Relaxed structures from a DFT study of the aqueous cleavage of the Si-O bond of Si(OH)2F-OSi(OH)3 (a cluster model of SiO2) by OH⁻; 3 further explicit waters

They can include metastable forms and fragments. Learned potentials proposed many of the starting structures.

The reactants' complex (1 F, 12 H, 10 O and 2 Si atoms, charge -1, singlet), relaxed in B3LYP-D4 in a continuum of water:
25
pbc="F F F"
O 0.398 -3.183 1.679
Si 0.338 -1.95 0.604
O 0.612 -2.557 -0.886
O 1.52 -0.89 0.991
O -1.115 -1.218 0.668
Si -1.938 0.172 0.348
O -2.145 0.294 -1.276
O -1.34 1.439 1.071
F -3.444 -0.145 0.876
O 1.887 0.968 -1.187
O 0.727 1.033 2.622
O 0.127 -0.479 -2.6
O 0.261 3.003 -0.319
H -0.226 -3.917 1.58
H 0.453 -1.932 -1.636
H 1.294 -0.195 1.68
H -1.372 0.052 -1.844
H -0.4 2.439 0.191
H 1.338 1.736 -0.886
H -0.116 1.216 2.095
H 0.43 0.721 3.49
H 0.234 -0.47 -3.563
H 0.829 0.122 -2.224
H 1.892 0.356 -0.423
H -0.243 3.384 -1.053

The products' complex (1 F, 12 H, 10 O and 2 Si atoms, charge -1, singlet), relaxed in B3LYP-D4 in a continuum of water:
25
pbc="F F F"
O -0.724 -2.471 -0.268
Si -1.526 -1.194 -1.01
O -2.909 -1.751 -1.723
O -0.578 -0.665 -2.251
O -1.856 -0.134 0.119
Si 0.901 -0.408 2.3
O -0.696 -0.209 2.354
O 1.79 0.949 2.231
F 1.336 -1.058 3.712
O 1.368 2.352 -0.026
O -1.293 2.403 -0.242
O 1.353 -1.424 1.1
O 1.929 -0.014 -1.356
H -0.457 -3.213 -0.832
H -2.822 -2.258 -2.544
H 0.346 -0.409 -1.997
H -1.205 -0.186 1.445
H 1.677 1.528 1.429
H -1.541 1.429 -0.146
H -1.603 2.66 -1.123
H 0.378 2.451 -0.135
H 1.749 3.236 -0.14
H 0.633 -1.94 0.653
H 1.934 -0.57 -0.551
H 1.815 0.896 -0.998

An intermediate (1 F, 12 H, 10 O and 2 Si atoms, charge -1, singlet), relaxed in B3LYP-D4 in a continuum of water:
25
pbc="F F F"
O -1.367 -0.889 -2.236
Si -1.348 0.356 -1.162
O -1.258 1.789 -1.979
O -2.782 0.336 -0.376
O -0.091 0.23 -0.163
Si 1.39 1.006 0.226
O 0.83 2.494 -0.351
O 1.194 0.577 1.848
F 2.912 1.786 0.653
O -0.346 -1.532 2.589
O 1.226 -1.455 -2.859
O 2.251 -0.016 -0.812
O -2.899 -1.454 1.644
H -0.467 -1.163 -2.547
H -0.558 2.35 -1.579
H -1.985 -1.464 2.03
H 1.485 3.205 -0.306
H 1.935 0.835 2.415
H -3.473 -1.142 2.36
H 1.643 -0.961 -2.105
H 1.449 -2.385 -2.704
H 0.211 -0.75 2.34
H 3.202 0.166 -0.836
H -2.874 -0.328 0.358
H -0.281 -1.594 3.553
